Relaxed crystal structures

RbInBr3 (R-3), relaxed in r2SCAN+rVV10:
{"group": "R-3", "cell": {"a": 8.213, "c": 18.295}, "sites": [["Rb", "6c", 0, 0, 0.2462], ["In", "3a", 0, 0, 0], ["In", "3b", 0, 0, 0.5], ["Br", "18f", 0.0365, 0.4374, 0.7506]]}

InBr3 (R-3c), relaxed in r2SCAN+rVV10:
{"group": "R-3c", "cell": {"a": 6.625, "c": 18.22}, "sites": [["In", "6b", 0, 0, 0], ["Br", "18e", 0.6731, 0, 0.25]]}

InGeBr3 (R3c), relaxed in r2SCAN+rVV10:
{"group": "R3c", "cell": {"a": 7.591, "c": 19.968}, "sites": [["Ge", "6a", 0, 0, 0.02], ["In", "6a", 0, 0, 0.3003], ["Br", "18b", 0.5607, -0.0069, 0.2527]]}

NaInBr2 (P4/mmm), relaxed in r2SCAN+rVV10:
{"group": "P4/mmm", "cell": {"a": 4.464, "c": 6.322}, "sites": [["In", "1a", 0, 0, 0], ["Na", "1d", 0.5, 0.5, 0.5], ["Br", "1c", 0.5, 0.5, 0], ["Br", "1b", 0, 0, 0.5]]}

KInBr2 (P4/mmm), relaxed in r2SCAN+rVV10:
{"group": "P4/mmm", "cell": {"a": 4.627, "c": 6.533}, "sites": [["In", "1a", 0, 0, 0], ["K", "1d", 0.5, 0.5, 0.5], ["Br", "1c", 0.5, 0.5, 0], ["Br", "1b", 0, 0, 0.5]]}

Na4InBr5 (I4/mmm), relaxed in r2SCAN+rVV10:
{"group": "I4/mmm", "cell": {"a": 4.319, "c": 30.246}, "sites": [["Na", "4e", 0, 0, 0.2027], ["Na", "4e", 0, 0, 0.3962], ["In", "2a", 0, 0, 0], ["Br", "2b", 0, 0, 0.5], ["Br", "4e", 0, 0, 0.1067], ["Br", "4e", 0, 0, 0.2988]]}

KNa3InBr5 (I4mm), relaxed in r2SCAN+rVV10:
{"group": "I4mm", "cell": {"a": 4.401, "c": 30.776}, "sites": [["In", "2a", 0, 0, 0], ["Br", "2a", 0, 0, 0.1134], ["Na", "2a", 0, 0, 0.208], ["Br", "2a", 0, 0, 0.3031], ["Na", "2a", 0, 0, 0.3956], ["Br", "2a", 0, 0, 0.4898], ["K", "2a", 0, 0, 0.6023], ["Br", "2a", 0, 0, 0.7089], ["Na", "2a", 0, 0, 0.8018], ["Br", "2a", 0, 0, 0.8979]]}

Na2InBr3 (P4/nmm), relaxed in r2SCAN+rVV10:
{"group": "P4/nmm", "origin": 2, "cell": {"a": 4.259, "c": 18.89}, "sites": [["In", "2c", 0.25, 0.25, 0.0827], ["Br", "2c", 0.25, 0.25, 0.2635], ["Na", "2c", 0.25, 0.25, 0.4202], ["Br", "2c", 0.25, 0.25, 0.5759], ["Na", "2c", 0.25, 0.25, 0.7277], ["Br", "2c", 0.25, 0.25, 0.8769]]}

Li2InBr3 (Cmcm), relaxed in r2SCAN+rVV10:
{"group": "Cmcm", "cell": {"a": 4.069, "b": 34.881, "c": 4.126}, "sites": [["In", "4c", 0, 0.4616, 0.25], ["Br", "4c", 0, 0.3639, 0.25], ["Li", "4c", 0, 0.2887, 0.25], ["Br", "4c", 0, 0.2131, 0.25], ["Li", "4c", 0, 0.1398, 0.25], ["Br", "4c", 0, 0.0652, 0.25]]}

Na2TlInBr4 (Amm2), relaxed in r2SCAN+rVV10:
{"group": "Amm2", "cell": {"a": 4.44, "b": 4.38, "c": 24.332}, "sites": [["In", "2a", 0, 0, 0.4445], ["Br", "2a", 0, 0, 0.3174], ["Na", "2a", 0, 0, 0.1962], ["Br", "2a", 0, 0, 0.0805], ["Tl", "2b", 0.5, 0, 0.5566], ["Br", "2b", 0.5, 0, 0.6941], ["Na", "2b", 0.5, 0, 0.8106], ["Br", "2b", 0.5, 0, 0.927]]}
